Relaxed structures from a DFT study of HfBr4 adsorbed on β-Si3N4(0001) with 6.0 NH2 and 6.0 NH per nm²

They can include metastable forms and reference structures, such as a clean host or a free molecule. Learned potentials proposed many of the starting structures, and made any amorphous part.

A slab (Br4H45HfN69Si45), relaxed in r2SCAN+rVV10 with the first 60 atoms held:
164
Lattice="13.1581 0 0 -6.5791 11.3953 0 0 0 30" pbc="T T F"
H 10.907 0.976 5
H 6.859 1.361 5
H 1.971 1.461 5
H 4.328 4.775 5
H 0.28 5.159 5
H 8.55 5.26 5
H -2.251 8.573 5
H 6.859 8.957 5
H 1.971 9.058 5
H 4.546 1.866 5.36
H -0.657 2.727 5.36
H 9.268 3.005 5.359
H -2.033 5.664 5.36
H 5.922 6.525 5.36
H 2.689 6.803 5.359
H 4.546 9.463 5.36
H -0.657 10.323 5.36
H -3.89 10.602 5.359
N 8.772 0 6.197
Si 10.487 0.212 6.197
Si 7.731 1.379 6.197
Si 1.52 2.207 6.197
N -0.203 2.392 6.197
N 4.609 2.426 6.197
N 8.752 2.779 6.197
N 2.193 3.798 6.197
Si 3.908 4.011 6.197
Si 1.152 5.177 6.197
Si 8.099 6.006 6.197
N -1.97 6.225 6.197
N 6.376 6.191 6.197
N 2.173 6.577 6.197
N -4.386 7.597 6.197
Si -2.672 7.809 6.197
Si 7.731 8.975 6.197
Si 1.52 9.804 6.197
N -0.203 9.989 6.197
N 4.609 10.023 6.197
N -4.406 10.375 6.197
N 4.386 0 7.649
N 10.985 1.02 7.649
N 1.97 1.372 7.649
N 6.782 1.406 7.649
Si 5.059 1.591 7.649
Si -1.152 2.42 7.649
Si 9.251 3.586 7.649
N -2.193 3.799 7.649
N 4.406 4.818 7.649
N 0.203 5.205 7.649
N 8.549 5.171 7.649
Si -1.52 5.389 7.649
Si 5.427 6.218 7.649
Si 2.672 7.384 7.649
N 4.386 7.597 7.649
N -2.173 8.617 7.649
N 1.97 8.969 7.649
N 6.782 9.003 7.649
Si 5.059 9.188 7.649
Si -1.152 10.017 7.649
Si -3.908 11.183 7.649
N 8.771 0.003 9.123
Si 10.492 0.201 9.102
Si 7.736 1.39 9.107
Si 1.507 2.211 9.094
N -0.218 2.385 9.101
N 4.608 2.411 9.102
N 8.759 2.793 9.097
N 2.192 3.798 9.127
Si 3.913 4.005 9.103
Si 1.161 5.193 9.102
Si 8.084 6.005 9.102
N -1.96 6.208 9.095
N 6.359 6.19 9.095
N 2.183 6.592 9.094
N 8.77 7.596 9.125
Si -2.667 7.793 9.1
Si 7.735 8.984 9.102
Si 1.509 9.807 9.101
N -0.217 9.988 9.095
N 4.617 10.012 9.094
N -4.402 10.389 9.093
Si -1.165 9.996 10.549
Si -3.903 11.194 10.543
N 10.989 0.997 10.558
N 1.962 1.38 10.556
N 6.795 1.415 10.569
Si 5.074 1.586 10.561
Si -1.163 2.396 10.566
Si 9.253 3.607 10.556
N 4.39 4.818 10.553
N 0.225 5.217 10.556
N 8.537 5.178 10.555
Si -1.494 5.379 10.554
Si 5.413 6.21 10.556
Si 2.671 7.407 10.554
N 4.39 7.605 10.644
N -2.179 8.598 10.552
N 1.95 8.976 10.554
N 6.797 9.032 10.559
Si 5.075 9.191 10.558
N -2.191 11.387 10.634
N -2.182 3.791 10.651
N 8.759 2.741 11.942
N -2.01 6.246 11.927
N 6.425 6.218 11.933
N 2.18 6.538 11.935
N -0.163 10.004 11.933
N 4.567 10.053 11.94
Si 10.467 0.222 12.024
Si 7.747 1.373 12.026
Si 1.534 2.257 11.983
N -0.154 2.388 11.965
N 4.554 2.445 11.952
Si 3.913 4.033 12.03
Si 1.145 5.188 12.03
Si 8.12 6.011 12.021
Si -2.679 7.805 12.015
Si 7.717 8.959 12.025
Si 1.533 9.8 12.024
N -4.383 10.328 11.956
N 2.183 11.386 12.146
N 2.2 3.812 12.176
N -4.387 7.606 12.165
H 9.527 2.675 12.612
H -2.392 5.618 12.632
H 2.916 6.518 12.639
H 6.079 6.878 12.63
H 4.173 9.418 12.634
H -3.565 10.165 12.553
H 5.154 2.163 12.736
H -0.507 3.047 12.661
H -0.625 10.457 12.712
H 1.913 0.299 13.102
H 3.152 1.333 13.201
N 10.849 1.131 13.426
N 2.134 1.288 13.388
N 4.363 4.897 13.439
N 0.156 5.129 13.419
N 8.698 5.205 13.428
N -2.249 8.689 13.423
N 6.73 8.907 13.433
N 2.079 8.992 13.441
N 6.807 1.517 13.466
H 8.462 4.237 13.58
H 5.333 5.135 13.579
H -0.511 5.862 13.6
H 1.772 8.05 13.627
H 6.064 9.653 13.573
H 11.803 1.345 13.673
H -1.282 8.808 13.68
H 6.85 2.385 13.978
H 6.658 0.752 14.105
H -2.824 8.563 14.243
H 10.313 0.909 14.253
H 3.919 4.607 14.301
H 0.537 4.734 14.266
H 8.69 5.738 14.285
H 7.225 8.713 14.293
H 2.122 9.548 14.283
Br 4.35 0.084 15.415
Hf 2.1 1.339 15.576
Br -0.133 2.547 15.624
Br 3.226 3.272 16.702
Br -5.494 10.742 16.702

A slab (Br4H45HfN69Si45), relaxed in r2SCAN+rVV10 with the first 60 atoms held:
164
Lattice="13.1581 0 0 -6.5791 11.3953 0 0 0 30" pbc="T T F"
H 10.907 0.976 5
H 6.859 1.361 5
H 1.971 1.461 5
H 4.328 4.775 5
H 0.28 5.159 5
H 8.55 5.26 5
H -2.251 8.573 5
H 6.859 8.957 5
H 1.971 9.058 5
H 4.546 1.866 5.36
H -0.657 2.727 5.36
H 9.268 3.005 5.359
H -2.033 5.664 5.36
H 5.922 6.525 5.36
H 2.689 6.803 5.359
H 4.546 9.463 5.36
H -0.657 10.323 5.36
H -3.89 10.602 5.359
N 8.772 0 6.197
Si 10.487 0.212 6.197
Si 7.731 1.379 6.197
Si 1.52 2.207 6.197
N -0.203 2.392 6.197
N 4.609 2.426 6.197
N 8.752 2.779 6.197
N 2.193 3.798 6.197
Si 3.908 4.011 6.197
Si 1.152 5.177 6.197
Si 8.099 6.006 6.197
N -1.97 6.225 6.197
N 6.376 6.191 6.197
N 2.173 6.577 6.197
N -4.386 7.597 6.197
Si -2.672 7.809 6.197
Si 7.731 8.975 6.197
Si 1.52 9.804 6.197
N -0.203 9.989 6.197
N 4.609 10.023 6.197
N -4.406 10.375 6.197
N 4.386 0 7.649
N 10.985 1.02 7.649
N 1.97 1.372 7.649
N 6.782 1.406 7.649
Si 5.059 1.591 7.649
Si -1.152 2.42 7.649
Si 9.251 3.586 7.649
N -2.193 3.799 7.649
N 4.406 4.818 7.649
N 0.203 5.205 7.649
N 8.549 5.171 7.649
Si -1.52 5.389 7.649
Si 5.427 6.218 7.649
Si 2.672 7.384 7.649
N 4.386 7.597 7.649
N -2.173 8.617 7.649
N 1.97 8.969 7.649
N 6.782 9.003 7.649
Si 5.059 9.188 7.649
Si -1.152 10.017 7.649
Si -3.908 11.183 7.649
N 8.772 -0.001 9.126
Si 10.492 0.202 9.104
Si 7.737 1.388 9.102
Si 1.512 2.208 9.101
N -0.216 2.401 9.101
N 4.618 2.411 9.095
N 8.759 2.791 9.094
N 2.192 3.8 9.125
Si 3.914 3.996 9.1
Si 1.158 5.187 9.102
Si 8.083 6.01 9.099
N -1.957 6.213 9.097
N 6.358 6.192 9.093
N 2.174 6.592 9.101
N -4.384 7.598 9.125
Si -2.664 7.799 9.101
Si 7.739 8.987 9.1
Si 1.506 9.805 9.101
N -0.218 9.988 9.095
N 4.616 10.011 9.094
N -4.397 10.389 9.093
N 1.976 1.384 10.548
N 6.792 9.009 10.549
N 10.981 1.008 10.561
N 6.798 1.423 10.556
Si 5.077 1.585 10.558
Si -1.168 2.412 10.556
Si 9.24 3.608 10.55
N 10.958 3.804 10.643
N 4.406 4.798 10.551
N 0.216 5.21 10.569
N 8.53 5.181 10.551
Si -1.509 5.386 10.556
Si 5.407 6.205 10.551
Si 2.656 7.401 10.567
N 4.374 7.593 10.65
N -2.16 8.594 10.556
N 1.952 8.976 10.555
Si 5.074 9.177 10.55
Si -1.156 10.001 10.562
Si -3.907 11.198 10.554
N -2.187 11.39 10.652
N -0.157 2.413 11.936
N 4.575 2.451 11.942
N 8.747 2.736 11.936
N 6.412 6.219 11.927
N -0.148 10.004 11.945
N 4.578 10.046 11.933
N -4.411 10.318 11.928
Si 10.476 0.208 12.016
Si 7.721 1.37 12.023
Si 1.538 2.189 12.024
Si 3.911 4.022 12.021
Si 1.178 5.14 12.012
Si 8.1 6.012 12.012
N -2.022 6.243 11.957
N 2.153 6.532 11.968
Si -2.689 7.833 12.019
Si 7.718 8.956 12.015
Si 1.55 9.813 12.019
N 8.773 0.015 12.16
N 2.2 3.781 12.163
N 8.77 7.594 12.164
H 4.172 1.821 12.634
H -2.536 5.617 12.583
H 2.923 6.483 12.639
H 6.07 6.885 12.619
H 4.144 9.417 12.612
H -3.658 10.272 12.616
H -0.499 10.665 12.636
H 9.44 2.821 12.672
H -0.713 2.228 12.768
H -0.598 5.844 13.246
H -0.397 4.255 13.319
N 6.742 1.296 13.437
N 2.059 1.354 13.424
N 4.335 4.95 13.403
N 8.655 5.191 13.42
N -2.269 8.751 13.414
N 6.728 8.868 13.423
N 2.184 9.014 13.405
N 11 1.008 13.464
N 0.118 5.131 13.47
H 1.796 0.39 13.554
H 6.074 2.03 13.616
H 8.296 4.273 13.63
H 5.309 5.161 13.553
H 1.852 8.084 13.61
H -1.288 8.925 13.574
H 6.026 9.575 13.576
H 11.861 0.69 13.888
H 10.307 1.132 14.188
H 2.179 9.574 14.246
H 7.196 0.984 14.283
H 2.072 1.88 14.287
H 3.868 4.688 14.26
H 8.733 5.751 14.257
H -2.705 8.43 14.268
H 7.202 8.617 14.279
Br -2.048 3.865 15.46
Br 0.148 7.611 15.7
Hf 0.089 5.125 15.833
Br 2.22 3.832 15.958
Br -0.228 5.131 18.316
